Relaxed surfaces of Sc2NbC2 (C2/c)

Miller indices refer to the conventional cell with roughly a = 5.6 Å, b = 9.8 Å, c = 5.6 Å, beta = 108.0°. A slab's termination, or an adsorbate's site, needn't be the most stable one. Unless it was free, the lattice is the bulk crystal's, which may come from another functional.

A (10-1) slab (20 C, 10 Nb and 20 Sc atoms), relaxed in r2SCAN:
50
Lattice="6.5974 0 0 0 9.8034 0 0 0 24.099" pbc="T T F"
C 2.393 5.676 7.486
Sc 4.127 7.29 7.488
Sc 0.828 7.415 7.488
C 5.691 9.03 7.486
Nb 4.144 0.535 7.646
Sc 0.802 0.732 7.555
Sc 4.1 4.169 7.555
Nb 0.845 4.367 7.646
C 5.857 5.668 7.591
C 2.559 9.037 7.591
C 4.071 0.74 9.696
C 0.772 4.162 9.696
C 0.87 0.794 9.816
Sc 5.776 2.382 9.768
Sc 2.478 2.52 9.768
C 4.169 4.108 9.816
Nb 5.72 5.505 9.803
Sc 2.497 5.717 9.806
Sc 5.796 8.988 9.806
Nb 2.421 9.2 9.803
Nb 0.806 0.573 12.05
Sc 4.105 0.757 12.05
Sc 0.806 4.145 12.05
Nb 4.105 4.329 12.05
C 5.696 5.679 11.992
Sc 0.806 7.277 12.05
Sc 4.105 7.429 12.05
C 2.398 9.026 11.992
C 2.514 5.679 12.107
C 5.812 9.026 12.107
C 0.743 0.794 14.283
Sc 2.434 2.382 14.331
Sc 5.732 2.52 14.331
C 4.041 4.108 14.283
Nb 2.49 5.505 14.296
Sc 5.713 5.717 14.293
Sc 2.414 8.988 14.293
Nb 5.789 9.2 14.296
C 4.139 0.74 14.403
C 0.84 4.162 14.403
Nb 4.066 0.535 16.453
Sc 0.811 0.732 16.544
Sc 4.11 4.169 16.544
Nb 0.768 4.367 16.453
C 2.353 5.668 16.508
C 5.652 9.037 16.508
C 5.818 5.676 16.614
Sc 4.084 7.29 16.611
Sc 0.785 7.415 16.611
C 2.519 9.03 16.614

A (10-1) slab with Sc4 beyond the crystal's formula (36 C, 18 Nb and 40 Sc atoms), relaxed in r2SCAN:
94
Lattice="9.8034 0 0 0 13.1948 0 0 0 24.099" pbc="T T F"
C 9.026 0.882 7.472
C 5.664 4.179 7.47
Sc 7.421 5.764 7.524
C 9.044 7.489 7.487
Sc 7.359 8.941 7.51
Sc 7.525 12.368 7.514
Sc 4.13 2.529 7.583
Sc 7.354 2.573 7.553
C 9.058 4.044 7.595
Sc 0.744 5.796 7.572
C 5.661 7.338 7.575
Sc 4.128 9.017 7.557
C 9.046 10.65 7.578
Sc 0.747 12.392 7.577
Nb 0.558 2.439 7.666
Nb 4.356 5.745 7.652
Nb 0.563 9.065 7.674
C 0.742 2.525 9.712
C 4.17 5.824 9.702
C 0.747 9.133 9.714
Sc 2.389 0.82 9.797
Nb 5.459 0.79 9.836
Sc 8.971 0.798 9.809
C 4.118 2.406 9.787
Sc 2.529 4.11 9.782
Sc 5.713 4.088 9.806
Nb 9.208 4.161 9.815
C 0.805 5.728 9.834
Sc 2.396 7.431 9.775
Sc 9.014 7.392 9.832
Nb 5.516 7.472 9.795
C 4.142 9.075 9.768
Sc 2.524 10.739 9.779
Sc 5.666 10.79 9.81
Nb 9.188 10.779 9.81
C 0.81 12.324 9.821
C 4.143 12.47 9.773
C 5.675 0.897 11.963
Nb 4.32 2.5 12.044
C 9.024 4.208 11.997
Sc 4.15 5.8 12.036
Sc 7.277 5.791 12.043
C 5.697 7.504 11.988
Sc 0.793 9.113 12.03
Nb 4.337 9.083 12.038
Sc 7.423 9.105 12.018
C 9.017 10.79 12.009
C 9.009 0.779 12.111
Sc 0.752 2.484 12.063
Sc 7.428 2.492 12.056
C 5.681 4.075 12.102
Nb 0.582 5.783 12.055
C 9.031 7.386 12.136
C 5.688 10.688 12.09
Nb 0.565 12.395 12.061
Sc 4.108 12.365 12.069
Sc 7.283 12.373 12.081
Nb 9.189 0.811 14.304
Sc 2.505 0.852 14.324
Sc 5.691 0.891 14.267
C 4.096 2.555 14.265
Nb 5.497 4.123 14.284
Sc 2.373 4.173 14.318
Sc 8.992 4.195 14.293
C 0.783 5.878 14.312
Sc 2.513 7.463 14.302
Sc 5.734 7.485 14.29
Nb 9.246 7.493 14.263
C 0.759 9.008 14.326
C 4.092 9.154 14.278
Sc 2.378 10.74 14.32
Nb 5.517 10.699 14.289
Sc 9.039 10.688 14.289
C 0.76 12.403 14.331
C 0.731 2.459 14.397
C 4.16 5.759 14.387
C 4.155 12.345 14.385
Nb 0.546 2.538 16.447
Nb 4.344 5.845 16.433
Nb 4.339 12.413 16.425
C 9.044 0.945 16.524
Sc 4.157 2.488 16.527
C 5.647 4.239 16.504
Sc 7.351 5.71 16.546
Sc 0.771 5.755 16.516
Sc 4.155 9.086 16.522
C 5.659 10.828 16.521
Sc 0.774 12.461 16.542
C 5.661 0.794 16.612
Sc 7.284 2.519 16.575
C 9.042 4.105 16.629
C 5.679 7.402 16.627
Sc 7.18 9.11 16.585
Sc 7.346 12.537 16.589

A (10-1) slab with Sc4 beyond the crystal's formula (40 C, 20 Nb and 44 Sc atoms), relaxed in r2SCAN:
104
Lattice="6.5974 0 0 0 19.6069 0 0 0 28.5218" pbc="T T F"
Sc 2.451 17.118 8.062
Sc 5.749 17.194 8.062
Sc 0.772 4.158 9.73
C 5.661 5.672 9.654
Sc 0.801 7.286 9.666
Sc 4.099 7.419 9.666
C 2.362 9.033 9.654
Sc 4.071 10.547 9.73
C 2.493 15.567 9.741
C 5.68 15.585 9.686
C 2.382 18.727 9.686
C 5.792 18.745 9.741
Nb 0.807 0.451 9.839
Sc 4.085 0.643 9.761
Nb 4.115 4.369 9.815
C 2.531 5.663 9.757
C 5.829 9.042 9.757
Nb 0.817 10.337 9.815
Sc 0.787 14.062 9.761
Nb 4.106 14.254 9.839
Sc 0.801 17.097 10.29
Sc 4.1 17.215 10.29
C 0.756 0.785 11.884
Sc 5.742 2.525 11.942
C 4.044 4.157 11.869
C 0.745 10.548 11.869
Sc 2.444 12.181 11.942
C 4.054 13.92 11.884
C 4.14 0.805 12.044
Sc 2.446 2.383 11.955
C 0.842 4.109 11.988
Nb 2.391 5.498 11.976
Sc 5.767 5.716 11.987
Sc 2.469 8.989 11.987
Nb 5.69 9.207 11.976
C 4.141 10.596 11.988
Sc 5.744 12.322 11.955
C 0.841 13.9 12.044
Nb 2.428 15.269 12.082
Sc 5.757 15.448 12.111
Sc 2.459 18.864 12.111
Nb 5.726 19.043 12.082
Sc 4.077 4.113 14.23
Nb 0.772 4.306 14.223
C 2.372 5.66 14.153
Sc 4.082 7.278 14.249
Sc 0.783 7.427 14.249
C 5.671 9.046 14.153
Nb 4.071 10.4 14.223
Sc 0.779 10.592 14.23
C 2.383 15.473 14.242
C 5.682 18.839 14.242
Nb 4.091 0.596 14.299
Sc 0.785 0.789 14.291
C 5.778 5.67 14.279
C 2.48 9.036 14.279
Sc 4.084 13.917 14.291
Nb 0.792 14.109 14.299
Sc 4.079 17.081 14.273
Sc 0.78 17.231 14.273
C 5.789 15.463 14.368
C 2.49 18.849 14.368
Nb 5.734 5.466 16.44
Sc 2.404 5.645 16.411
Sc 5.703 9.06 16.411
Nb 2.435 9.24 16.44
C 4.021 0.793 16.533
C 0.723 4.097 16.477
C 4.021 10.608 16.477
C 0.722 13.912 16.533
Nb 5.77 15.302 16.546
Sc 2.394 15.519 16.535
Sc 5.693 18.793 16.535
Nb 2.471 19.01 16.546
Sc 5.718 2.377 16.579
Sc 2.417 2.518 16.567
C 4.107 4.116 16.638
C 0.808 10.589 16.638
Sc 5.716 12.187 16.567
Sc 2.419 12.328 16.579
C 0.819 0.744 16.652
C 4.117 13.961 16.652
Sc 0.763 7.293 18.232
Sc 4.061 7.412 18.232
Nb 0.747 0.533 18.706
Nb 4.056 4.45 18.683
Nb 0.757 10.255 18.683
Nb 4.046 14.172 18.706
Sc 4.09 0.743 18.792
Sc 0.777 4.259 18.761
C 2.481 5.781 18.835
C 5.668 5.763 18.781
C 2.37 8.942 18.781
C 5.78 8.924 18.835
Sc 4.076 10.446 18.761
Sc 0.792 13.962 18.792
C 5.631 15.467 18.764
C 2.332 18.845 18.764
C 2.501 15.475 18.868
Sc 0.763 17.09 18.855
Sc 4.062 17.222 18.855
C 5.799 18.837 18.868
Sc 5.711 7.315 20.46
Sc 2.412 7.391 20.46

A (10-1) slab with Nb2Sc8 beyond the crystal's formula (32 C, 18 Nb and 40 Sc atoms), relaxed in r2SCAN:
90
Lattice="9.8034 0 0 0 13.1948 0 0 0 24.099" pbc="T T F"
C 5.694 4.192 7.475
C 9.057 7.489 7.509
C 9.001 10.643 7.546
Sc 4.17 2.514 7.563
Sc 7.336 2.658 7.575
C 9.088 4.05 7.583
Sc 0.779 5.808 7.6
Sc 7.442 5.778 7.574
C 5.667 7.345 7.608
Sc 7.357 8.935 7.551
Sc 4.137 9.05 7.592
Sc 7.34 12.137 7.596
Sc 0.769 12.286 7.558
Nb 0.722 2.631 7.73
Nb 4.378 5.768 7.665
Nb 0.552 9.065 7.682
Sc 2.348 0.862 9.741
C 0.767 2.542 9.722
C 4.179 5.832 9.708
C 0.742 9.113 9.734
Sc 8.996 0.804 9.799
Nb 5.583 0.875 9.848
C 4.144 2.37 9.758
Sc 2.547 4.126 9.776
Sc 5.722 4.087 9.816
Nb 9.214 4.2 9.835
Sc 2.393 7.433 9.801
Sc 9.009 7.393 9.846
Nb 5.506 7.49 9.83
C 4.114 9.091 9.799
Sc 2.436 10.658 9.765
Nb 9.162 10.779 9.795
C 0.817 12.336 9.767
C 0.818 5.756 9.862
Sc 5.703 10.716 9.852
C 5.7 0.882 11.913
Nb 4.32 2.481 12.014
Sc 7.443 2.491 12.036
C 9.027 4.202 11.997
Sc 4.141 5.787 12.04
C 5.676 7.496 12.027
Sc 0.756 9.113 11.988
C 9.019 10.78 12.006
Nb 0.586 12.377 12.028
Sc 7.293 12.37 12.037
C 9.029 0.788 12.072
Sc 0.761 2.496 12.059
C 5.678 4.081 12.102
Nb 0.582 5.802 12.085
Sc 7.262 5.792 12.063
Nb 4.316 9.101 12.071
Sc 7.412 9.108 12.062
C 5.686 10.698 12.093
Sc 4.146 12.365 12.112
C 9.005 7.402 12.186
C 4.084 2.527 14.237
Sc 9.002 10.763 14.247
Nb 9.199 0.793 14.269
Sc 2.508 0.85 14.298
Sc 5.696 0.891 14.253
Nb 5.491 4.083 14.264
Sc 2.355 4.158 14.323
Sc 8.984 4.196 14.283
C 0.757 5.913 14.341
Nb 9.122 7.409 14.251
Sc 5.709 7.48 14.3
C 4.085 9.142 14.332
Nb 5.543 10.699 14.304
Sc 2.466 10.82 14.334
C 0.787 12.387 14.3
C 0.723 2.452 14.391
C 4.135 5.742 14.377
Sc 2.554 7.422 14.358
C 4.16 12.365 14.365
Nb 0.523 2.515 16.434
Nb 4.18 5.652 16.369
Nb 4.349 12.413 16.417
C 9.038 0.938 16.491
Sc 4.123 2.475 16.499
Sc 7.263 2.505 16.525
C 5.617 4.233 16.516
Sc 7.369 5.626 16.524
Sc 0.732 5.769 16.536
Sc 4.133 9.192 16.541
Sc 7.365 9.341 16.503
Sc 0.765 12.429 16.507
Sc 7.348 12.543 16.548
C 5.648 0.794 16.59
C 9.011 4.092 16.624
C 5.704 10.835 16.553

A (10-1) slab with Nb3Sc10 beyond the crystal's formula (38 C, 22 Nb and 48 Sc atoms), relaxed in r2SCAN:
108
Lattice="9.8034 0 0 0 13.1948 0 0 0 26.3693" pbc="T T F"
C 5.684 4.178 7.484
C 8.991 10.601 7.528
Sc 4.154 2.507 7.58
Sc 7.33 2.632 7.594
C 9.064 4.077 7.572
Sc 0.852 5.718 7.608
Sc 7.37 5.691 7.582
C 5.678 7.336 7.575
Sc 4.149 9.046 7.582
Sc 7.338 8.973 7.599
Sc 7.343 12.114 7.623
Sc 0.792 12.267 7.578
Nb 0.723 2.646 7.725
Nb 4.361 5.767 7.67
Nb 0.653 9.171 7.731
C 0.753 2.539 9.723
C 4.182 5.833 9.713
C 0.76 9.113 9.734
Sc 8.987 0.798 9.801
Sc 2.334 0.871 9.752
C 4.136 2.368 9.778
Sc 2.532 4.132 9.789
Sc 5.709 4.08 9.833
Nb 9.208 4.195 9.819
C 0.803 5.771 9.844
Sc 2.396 7.437 9.782
Nb 5.523 7.487 9.807
C 4.139 9.097 9.782
Sc 2.44 10.67 9.77
Nb 9.158 10.763 9.793
C 0.817 12.346 9.78
Nb 5.571 0.884 9.875
Sc 9.027 7.407 9.875
Sc 5.703 10.749 9.857
C 5.7 0.893 11.943
Sc 0.766 2.499 12.048
C 9.017 4.213 12.002
Sc 4.142 5.793 12.044
C 5.693 7.503 11.999
Nb 4.329 9.115 12.036
C 9.002 10.801 11.989
Nb 0.566 12.384 12.023
C 9.013 0.787 12.082
Nb 4.33 2.499 12.051
Sc 7.436 2.501 12.062
C 5.688 4.092 12.13
Nb 0.573 5.795 12.078
Sc 7.274 5.792 12.073
C 9.006 7.388 12.144
Sc 0.759 9.101 12.058
Sc 7.421 9.098 12.061
C 5.685 10.705 12.104
Sc 4.123 12.377 12.125
Sc 7.279 12.378 12.067
C 4.116 2.554 14.239
Sc 5.68 7.464 14.244
C 0.798 12.453 14.225
Sc 2.53 0.854 14.296
Sc 5.662 0.853 14.326
Nb 9.23 0.851 14.292
Sc 2.367 4.146 14.308
Nb 5.473 4.147 14.319
Sc 9.038 4.147 14.322
C 0.79 5.859 14.287
Sc 2.525 7.463 14.303
Nb 9.237 7.457 14.346
C 4.118 9.136 14.265
Sc 2.383 10.743 14.308
Nb 5.475 10.726 14.334
Sc 9.045 10.74 14.311
C 0.787 2.433 14.368
C 4.104 5.753 14.427
C 0.802 9.04 14.38
C 4.111 12.338 14.37
C 9 0.875 16.526
Sc 4.095 2.566 16.536
Nb 4.232 5.762 16.494
Sc 4.1 9.092 16.512
Sc 0.776 12.434 16.494
Nb 0.595 2.451 16.55
Sc 7.272 2.514 16.58
C 9.051 4.108 16.646
C 5.668 4.278 16.591
Sc 0.816 5.848 16.569
Sc 7.47 5.775 16.618
C 8.987 7.495 16.589
Nb 0.645 9.078 16.577
Sc 7.364 9.171 16.599
C 5.664 10.744 16.588
C 9.043 10.728 16.635
Nb 4.28 12.354 16.562
Sc 7.407 12.404 16.587
C 5.621 0.813 16.656
Nb 9.08 4.001 18.644
Nb 9.151 10.67 18.638
Nb 5.443 0.879 18.7
Sc 2.461 7.727 18.747
Sc 8.951 0.928 18.761
Sc 2.434 0.955 18.787
C 0.739 2.57 18.798
Sc 2.473 4.015 18.775
Sc 5.649 4.139 18.789
Sc 9.011 7.574 18.791
C 0.813 9.24 18.842
Sc 5.654 10.795 18.787
Sc 2.466 10.868 18.77
C 4.125 12.505 18.795
C 4.119 2.469 18.885
